Relaxed structures: P63/mmc Co(0001) on P-3m1 BaMg2As2(10-11)

7 cells of Co(0001) on 1 of BaMg2As2(10-11), with [1-100] along [1-210]; the film is strained by +4.6% and +0.1% in the plane and −2.6% along its normal. The learned potential PET-MAD placed the film on the substrate, for up to three pairs of terminations. DFT then relaxed up to 6 Å on each side of the interface, with the rest of the substrate held and the rest of the film rigid, and the same atoms of each slab alone.

The interface (As14Ba7Co42Mg14), relaxed in r2SCAN+rVV10:
77
Lattice="4.468 0 0 -2.234 8.6433 0 0 0 48" pbc="T T F"
Mg -0.002 3.123 7.354
As 2.233 4.406 7.746
Ba -0.002 6.921 7.877
As -0.002 0.687 8.215
Mg 2.233 1.92 9.068
Mg 2.233 4.846 10.414
As -0.002 6.15 11.178
Ba 2.232 8.617 11.445
As 2.233 2.455 11.679
Mg 0 3.744 12.432
Mg 0 6.596 13.889
As 2.234 7.887 14.685
Ba 2.234 1.714 14.89
As 0 4.185 15.096
Mg 2.234 5.476 15.892
Mg 2.234 8.328 17.349
As 2.234 0.976 18.145
Ba 0 3.446 18.351
As 2.234 5.917 18.556
Mg 0 7.209 19.352
Mg 2.234 1.417 20.809
As 0 2.708 21.605
Ba 2.234 5.179 21.81
As 0 7.649 22.016
Mg 0 0.297 22.812
Mg 0 3.149 24.269
As 2.24 4.413 25.101
Ba 0.009 6.852 25.259
As 0.003 0.705 25.373
Mg 2.238 1.94 26.139
Mg 2.247 4.809 27.795
Ba -2.12 8.375 28.431
As 0.04 5.95 28.684
As 2.225 2.103 28.793
Mg -0.009 3.317 28.86
Co 2.962 0.898 30.944
Co 0.768 4.662 30.946
Co -1.438 5.825 30.885
Co 0.719 7.069 30.931
Co 0.797 2.093 30.984
Co 2.944 3.341 30.962
Co -1.503 8.287 31.146
Co -0.694 4.569 32.84
Co 1.585 5.834 32.846
Co 1.556 0.902 32.918
Co 3.792 2.118 32.861
Co 1.524 3.38 32.869
Co -0.68 7.013 32.895
Co 1.482 8.293 32.903
Co 2.981 0.899 34.911
Co 0.734 2.131 34.901
Co 2.965 3.358 34.885
Co 0.726 4.606 34.882
Co 2.961 5.824 34.897
Co 0.738 7.062 34.9
Co -1.496 8.297 34.894
Co 1.525 0.891 36.836
Co 3.759 2.126 36.836
Co 1.525 3.361 36.836
Co -0.709 4.596 36.836
Co 1.525 5.83 36.836
Co -0.709 7.065 36.836
Co 1.525 8.3 36.836
Co 3.014 0.891 38.785
Co 0.78 2.126 38.785
Co 3.014 3.361 38.785
Co 0.78 4.596 38.785
Co -1.454 5.83 38.785
Co 0.78 7.065 38.785
Co -1.454 8.3 38.785
Co 1.525 0.891 40.735
Co 3.759 2.126 40.735
Co 1.525 3.361 40.735
Co -0.709 4.596 40.735
Co 1.525 5.83 40.735
Co -0.709 7.065 40.735
Co 1.525 8.3 40.735

The strained slab of P63/mmc Co(0001) alone (Co42), relaxed in r2SCAN+rVV10:
42
Lattice="4.468 0 0 -2.234 8.6433 0 0 0 23.04" pbc="T T F"
Co 2.986 0.88 6.646
Co 0.752 2.115 6.646
Co 2.986 3.35 6.646
Co 0.752 4.585 6.646
Co -1.482 5.82 6.646
Co 0.752 7.054 6.646
Co -1.482 8.289 6.646
Co 1.545 0.879 8.535
Co 3.779 2.114 8.535
Co 1.545 3.348 8.535
Co -0.689 4.583 8.535
Co 1.545 5.818 8.535
Co -0.689 7.053 8.535
Co 1.545 8.287 8.535
Co 2.968 0.888 10.559
Co 0.734 2.123 10.559
Co 2.968 3.358 10.559
Co 0.734 4.593 10.559
Co -1.5 5.827 10.559
Co 0.734 7.062 10.559
Co -1.5 8.297 10.559
Co 1.515 0.881 12.495
Co 3.749 2.116 12.495
Co 1.515 3.351 12.495
Co -0.719 4.585 12.495
Co 1.515 5.82 12.495
Co -0.719 7.055 12.495
Co 1.515 8.29 12.495
Co 3.004 0.881 14.444
Co 0.77 2.116 14.444
Co 3.004 3.351 14.444
Co 0.77 4.585 14.444
Co -1.464 5.82 14.444
Co 0.77 7.055 14.444
Co -1.464 8.29 14.444
Co 1.515 0.881 16.393
Co 3.749 2.116 16.393
Co 1.515 3.351 16.393
Co -0.719 4.585 16.393
Co 1.515 5.82 16.393
Co -0.719 7.055 16.393
Co 1.515 8.29 16.393
